Relaxed point defects in Li5NbO5 (C2/m)

Each is one defect in a periodic cell, named by the atoms that it adds and removes. Nearby atoms may have rearranged, and its site needn't be the most stable one. Unless it was free, the lattice is the bulk crystal's, which may come from another functional.

N in place of one O atom (Li40NNb8O39, charge -1), loosely relaxed in r2SCAN:
88
Lattice="9.6723 0 0.0065 1.8645 8.0203 -5.4784 -1.8645 8.0203 5.4784" pbc="T T T"
Li 4.362 8.014 -4.63
O 9.657 7.974 -4.504
O 7.525 5.997 -3.696
O 2.703 7.977 -3.704
O 7.524 10.028 -3.697
Li 3.014 6.011 -3.501
Li 7.893 8.002 -3.502
Li 3.018 10.023 -3.505
Nb 0.933 4.031 -2.741
O 0.935 5.975 -2.74
Nb 5.769 6.016 -2.738
O 5.772 8.018 -2.741
Nb 10.604 8.097 -2.737
Nb 5.769 10.022 -2.737
N 10.602 10.024 -2.735
Nb 0.934 11.95 -2.741
Li 3.653 4.002 -1.974
Li 8.522 6.011 -1.975
Li 3.641 8.003 -1.972
Li 8.519 10.025 -1.971
Li 3.647 12.047 -1.976
O 8.84 3.998 -1.772
O 4.012 6.001 -1.78
O 8.836 7.978 -1.772
O 4.014 10.021 -1.778
O 8.836 12.073 -1.772
O 6.697 2.006 -0.974
O 1.876 3.995 -0.977
O 6.691 6.017 -0.976
O 1.875 7.976 -0.972
O 6.701 10.025 -0.979
O 1.88 12.073 -0.973
O 6.692 14.032 -0.976
Li 2.319 2.005 -0.857
Li 2.317 6.011 -0.863
Li 2.308 10.023 -0.874
Li 2.317 14.04 -0.863
Li 7.174 4.015 -0.838
Li 7.178 8.014 -0.845
Li 7.178 12.035 -0.844
Li 4.843 2.004 0.002
Li 9.661 4.028 0.015
Li 4.836 6.016 0.002
Li 0.007 8.002 -0.009
Li 4.831 10.023 0.002
Li 0.007 12.046 -0.01
Li 4.836 14.036 0.001
Li 9.664 16.023 0.014
Li 2.496 4.016 0.847
Li 2.498 8.015 0.841
Li 2.499 12.034 0.841
Li 7.367 2.005 0.879
Li 7.356 6.019 0.864
Li 7.355 10.025 0.861
Li 7.355 14.03 0.864
O 2.972 2.006 0.982
O 7.797 4.056 0.975
O 2.981 6.013 0.978
O 7.799 8.033 0.979
O 2.977 10.024 0.977
O 7.8 12.015 0.979
O 2.98 14.035 0.979
O 0.839 4.052 1.774
O 5.661 6.029 1.783
O 0.833 8.033 1.776
O 5.661 10.025 1.782
O 0.833 12.015 1.775
Li 6.034 4.027 1.975
Li 1.15 6.019 1.978
Li 6.021 8.027 1.976
Li 1.156 10.024 1.971
Li 6.021 12.023 1.976
O 3.898 4.012 2.743
Nb 3.904 6.02 2.741
O -0.929 6.051 2.74
Nb -0.932 7.998 2.737
O 3.905 8.023 2.741
Nb 3.905 10.023 2.741
O 8.739 10.026 2.744
O 3.904 12.027 2.741
Li 6.658 6.018 3.504
Li 1.788 8.028 3.506
Li 6.654 10.025 3.51
O 2.147 6.033 3.698
O 6.976 8.033 3.706
O 2.149 10.025 3.7
O 0.009 8.036 4.503
Li 5.31 8.016 4.639

N in place of one O atom (Li40NNb8O39, charge +1), loosely relaxed in r2SCAN:
88
Lattice="9.6723 0 0.0065 1.8645 8.0203 -5.4784 -1.8645 8.0203 5.4784" pbc="T T T"
Li 4.335 7.992 -4.663
O 9.591 7.97 -4.574
O 7.504 5.976 -3.699
O 2.634 7.977 -3.683
O 7.531 9.995 -3.693
Li 7.729 7.983 -3.49
Li 3.034 6.015 -3.439
Li 3.032 9.982 -3.448
Nb 10.458 7.902 -2.893
Nb 0.964 3.952 -2.689
O 5.675 4.007 -2.726
Nb 5.771 6.005 -2.709
Nb 5.791 10.044 -2.732
Nb 0.958 11.936 -2.685
O 5.815 8.012 -2.637
O 1.099 6.037 -2.376
N 0.989 9.889 -2.396
Li 3.813 8.043 -2.067
Li 3.702 3.942 -1.969
Li 3.709 12.083 -2.018
Li 8.472 5.952 -1.902
O 8.757 7.895 -1.864
Li 8.506 10.014 -1.945
O 4.008 6.074 -1.752
O 8.861 12.081 -1.752
O 8.876 4 -1.741
O 4.056 10.011 -1.749
O 1.313 9.066 -1.188
O 6.711 1.981 -0.99
O 6.707 5.93 -0.953
O 6.741 10.093 -0.976
O 1.911 12.116 -0.951
O 6.665 14.013 -1.024
O 1.929 3.879 -0.947
Li 7.108 7.995 -0.885
Li 2.356 1.944 -0.843
Li 7.203 3.964 -0.796
Li 2.37 5.757 -0.849
Li 7.22 12.045 -0.811
Li 2.35 14.042 -0.848
Li 2.531 10.315 -0.734
Li 9.516 8.192 -0.052
Li 4.801 1.952 0.002
Li 0.022 3.934 0.045
Li 4.856 6.005 -0.005
Li 4.93 10.042 0.013
Li 0.018 12.095 0.032
Li 4.784 14.028 -0.017
Li 7.216 13.984 0.748
Li 7.251 1.964 0.784
Li 2.525 3.917 0.892
Li 7.367 6.001 0.871
O 2.941 6.09 0.929
O 7.769 8.04 0.945
Li 7.372 10.039 0.876
Li 2.522 12.11 0.918
O 2.977 1.897 1.003
O 7.857 3.807 1.044
Li 2.604 8.061 1.029
O 3.014 10.019 0.991
O 7.848 12.161 1.038
O 2.973 14.077 1.003
O 0.813 8.03 1.69
O 0.844 3.968 1.797
O 5.666 5.971 1.763
O 5.69 10.072 1.796
O 0.84 12.061 1.812
Li 1.147 5.99 1.91
Li 6.005 8.026 1.947
Li 1.18 10.015 1.918
Li 6.05 3.989 1.977
Li 6.061 12.042 1.99
O 3.835 4.007 2.625
O 8.739 5.989 2.637
Nb 3.897 6.017 2.689
Nb 8.739 7.941 2.677
O 3.954 8.018 2.68
Nb 3.924 10.042 2.744
O 8.728 10.019 2.681
Li 6.629 5.99 3.488
Li 1.764 8.011 3.495
Li 6.662 10.004 3.503
O 2.141 6.037 3.655
O 6.991 8.001 3.666
O 2.159 9.96 3.686
O -0.019 8 4.452
Li 5.271 7.999 4.519
Li -1.781 8.007 5.384

N in place of one O atom (Li40NNb8O39, charge +3), loosely relaxed in r2SCAN:
88
Lattice="9.6723 0 0.0065 1.8645 8.0203 -5.4784 -1.8645 8.0203 5.4784" pbc="T T T"
Li 4.361 8.022 -4.628
O 9.621 8.038 -4.542
O 7.533 6.056 -3.694
O 7.516 10 -3.679
O 2.67 8.014 -3.614
Li 3.046 10.02 -3.462
Li 2.993 6.044 -3.417
Li 7.754 8.083 -3.439
Nb 10.503 8.022 -2.911
O 5.628 4.064 -2.697
Nb 5.872 6.054 -2.746
Nb 5.765 10.103 -2.731
Nb 0.952 11.99 -2.719
O 5.761 8.021 -2.598
O 0.983 6.102 -2.498
O 1.096 9.939 -2.441
Li 3.854 8.144 -1.956
Li 3.696 12.101 -2.023
Li 3.628 3.943 -1.908
Li 8.569 6.002 -1.88
Li 8.488 10.051 -1.906
O 8.833 4.013 -1.793
O 4.015 10.068 -1.772
O 8.867 12.029 -1.77
O 8.911 8.057 -1.734
O 3.922 6.006 -1.538
O 6.652 1.978 -1.024
O 1.814 3.883 -0.975
O 6.762 5.982 -0.978
O 6.706 10.106 -0.988
O 1.888 12.159 -0.976
O 6.68 14.066 -0.987
Li 2.043 5.754 -0.927
Li 7.062 8.043 -0.854
Li 2.377 10.309 -0.852
Li 2.337 14.066 -0.85
Li 2.331 1.946 -0.843
Li 7.178 3.999 -0.839
Li 7.222 12.014 -0.81
N 3.517 6.948 -0.406
Li 4.779 1.947 -0.015
Li 9.649 3.899 0.01
Li 5.14 5.978 0.037
Li 4.817 9.997 -0.004
Li 0.03 12.118 0.011
Li 4.754 14.069 -0.029
Li 9.359 8.09 0.083
O 3.052 6.054 0.684
Li 7.212 2.052 0.753
Li 2.512 3.903 0.826
Li 7.295 14.002 0.801
Li 7.416 5.985 0.899
Li 7.306 10.039 0.856
Li 2.483 12.118 0.902
O 2.968 1.922 0.997
O 7.823 3.873 1.014
O 7.705 8.03 0.977
Li 2.6 8.139 0.966
O 2.898 10.061 0.95
O 7.805 12.148 0.995
O 2.96 14.1 1.052
O 0.777 7.997 1.637
O 0.822 4 1.773
O 5.692 5.975 1.822
O 5.613 10.096 1.771
O 0.807 12.123 1.823
Li 1.048 6.016 1.938
Li 5.954 8.043 1.904
Li 1.126 10.039 1.923
Li 6.041 3.988 1.97
Li 6.047 12.027 1.952
O 3.815 4.067 2.586
O 8.702 5.993 2.64
O 3.881 8.02 2.593
O 8.727 10.019 2.615
Nb 8.702 7.986 2.696
Nb 3.853 10.088 2.705
Nb 8.724 11.964 2.739
Nb 3.977 6.069 2.788
Li 1.761 8.023 3.438
Li 6.714 5.999 3.483
Li 6.582 10.029 3.484
O 2.151 6.051 3.594
O 6.983 8.029 3.688
O 2.111 9.976 3.659
O -0.024 8.009 4.449
Li 5.289 8.08 4.547
Li -1.744 8.035 5.383

N in place of one O atom (Li40NNb8O39, atomic moments summing to 0.7 μB), loosely relaxed in r2SCAN:
88
Lattice="9.6723 0 0.0065 1.8645 8.0203 -5.4784 -1.8645 8.0203 5.4784" pbc="T T T"
Li 4.368 8.011 -4.627
O 9.671 8.068 -4.489
O 7.527 6.011 -3.693
O 2.697 7.959 -3.706
O 7.517 10.025 -3.696
Li 3.04 5.998 -3.515
Li 7.868 8.013 -3.487
Li 3.022 10.024 -3.5
O 0.933 5.988 -2.741
Nb 5.768 6.012 -2.738
Nb 0.932 8.004 -2.741
O 5.77 8.015 -2.739
N 0.933 10.025 -2.742
Nb 5.769 10.023 -2.738
Li 3.659 4.003 -1.973
Li 8.497 5.998 -1.96
Li 3.668 8.013 -1.988
Li 8.516 10.025 -1.976
Li 3.67 12.036 -1.99
O 8.847 3.998 -1.771
O 4.01 6.013 -1.783
O 8.84 7.96 -1.769
O 4.02 10.024 -1.779
O 8.841 12.091 -1.768
O 6.692 2.005 -0.979
O 1.873 4.003 -0.981
O 6.694 5.997 -0.971
O 1.866 8.068 -0.987
O 6.71 10.025 -0.982
O 1.868 11.98 -0.988
O 6.694 14.053 -0.971
Li 7.165 3.999 -0.852
Li 2.335 5.994 -0.854
Li 2.335 14.056 -0.854
Li 2.332 2.005 -0.849
Li 7.169 8.011 -0.848
Li 2.382 10.024 -0.818
Li 7.17 12.039 -0.847
Li 0.02 0.007 -0.004
Li 4.818 2.004 0
Li 0.018 4.002 -0.004
Li 4.836 6.016 0.002
Li 9.654 8.028 0.007
Li 4.854 10.023 0.003
Li 9.654 12.022 0.008
Li 4.836 14.036 0.001
Li 7.291 2.005 0.821
Li 2.504 4.018 0.85
Li 7.337 6.034 0.857
Li 2.508 8.03 0.855
Li 7.342 10.024 0.852
Li 2.508 12.019 0.855
Li 7.337 14.014 0.856
O 2.964 2.005 0.985
O 7.806 3.961 0.991
O 2.979 6.033 0.974
O 7.801 8.025 0.983
O 2.982 10.024 0.982
O 7.801 12.023 0.984
O 2.979 14.016 0.974
O 0.833 4.069 1.771
O 5.663 6.017 1.786
O 0.826 8.032 1.774
O 5.664 10.024 1.786
O 0.826 12.017 1.774
Li 6.005 4.016 1.992
Li 1.176 6.031 1.963
Li 6.014 8.026 1.975
Li 1.172 10.024 1.967
Li 6.014 12.023 1.976
Nb -0.931 4.025 2.738
O 3.902 4.015 2.742
O -0.93 6.041 2.739
Nb 3.904 6.023 2.741
Nb -0.931 8.025 2.737
O 3.905 8.022 2.741
Nb 3.904 10.021 2.741
O 8.74 10.025 2.743
Nb -0.932 12.025 2.738
O 3.904 12.027 2.741
Li 6.633 6.032 3.519
Li 1.794 8.027 3.506
Li 6.637 10.024 3.514
O 2.145 6.019 3.695
O 6.983 8.032 3.707
O 2.145 10.025 3.696
O 0.008 8.028 4.499
Li 5.301 8.03 4.625

N in place of one O atom (Li40NNb8O39, charge +2, atomic moments summing to 0.7 μB), loosely relaxed in r2SCAN:
88
Lattice="9.6723 0 0.0065 1.8645 8.0203 -5.4784 -1.8645 8.0203 5.4784" pbc="T T T"
Li 4.35 7.994 -4.659
O 9.592 7.913 -4.592
O 7.505 5.975 -3.69
O 7.537 9.983 -3.684
O 2.606 8.033 -3.649
Li 7.697 7.977 -3.493
Li 3.113 9.984 -3.492
Li 3.056 6.01 -3.437
Nb 10.435 7.859 -2.926
Nb 0.965 3.982 -2.685
O 5.68 4.001 -2.728
Nb 5.771 5.987 -2.704
Nb 5.791 10.033 -2.728
O 5.817 8.005 -2.638
O 1.111 6.036 -2.363
N 0.973 9.876 -2.384
Li 3.856 8.033 -2.065
Li 3.708 3.932 -1.959
Li 3.723 12.07 -2.01
Li 8.448 5.947 -1.89
O 8.779 7.932 -1.864
Li 8.436 10.019 -1.927
O 4.052 9.991 -1.751
O 8.885 12.004 -1.757
O 8.879 4.003 -1.743
O 4.01 6.074 -1.747
O 1.273 9.193 -1.233
O 6.717 1.975 -0.981
O 6.712 5.938 -0.951
O 6.732 10.082 -0.968
O 1.915 12.119 -0.954
O 6.676 13.982 -1.028
O 1.919 3.873 -0.94
Li 7.09 7.999 -0.881
Li 2.371 1.95 -0.833
Li 7.203 3.964 -0.791
Li 2.385 5.748 -0.834
Li 7.218 12.025 -0.812
Li 2.369 14.055 -0.828
Li 2.57 10.358 -0.704
Li 4.809 1.946 0.004
Li 0.024 3.89 0.041
Li 4.859 6 0
Li 9.482 8.153 -0.018
Li 4.931 10.024 0.021
Li 0.032 12.048 0.041
Li 4.783 14.02 -0.012
Li 7.196 13.947 0.735
Li 7.254 1.977 0.786
Li 2.536 3.911 0.897
Li 7.351 6.03 0.863
O 2.934 6.074 0.937
O 7.772 8.038 0.949
Li 7.357 10.05 0.874
Li 2.528 12.117 0.934
O 2.985 1.89 1.002
O 3.014 9.997 1
O 7.855 12.146 1.041
O 2.961 14.085 1.014
O 7.865 3.805 1.052
Li 2.624 8.046 1.066
O 0.805 8.03 1.685
O 0.832 3.897 1.817
O 5.669 5.958 1.769
O 5.69 10.064 1.804
O 0.84 12.058 1.823
Li 1.173 6.034 1.91
Li 6.001 8.019 1.947
Li 1.206 10.024 1.92
Li 6.051 3.967 1.964
Li 6.05 12.03 1.994
O 3.828 3.993 2.631
O 8.739 6.017 2.625
Nb 3.9 5.996 2.694
O 3.96 8.005 2.695
Nb 8.737 8.044 2.688
O 8.726 10.028 2.69
Nb -0.899 4.087 2.781
Nb 3.927 10.032 2.752
Li 6.607 6.001 3.497
Li 1.772 8.005 3.508
Li 6.64 10.016 3.515
O 2.143 6.033 3.657
O 6.995 7.992 3.665
O 2.161 9.957 3.688
O -0.024 7.994 4.456
Li 5.257 7.986 4.502
Li -1.781 7.995 5.376
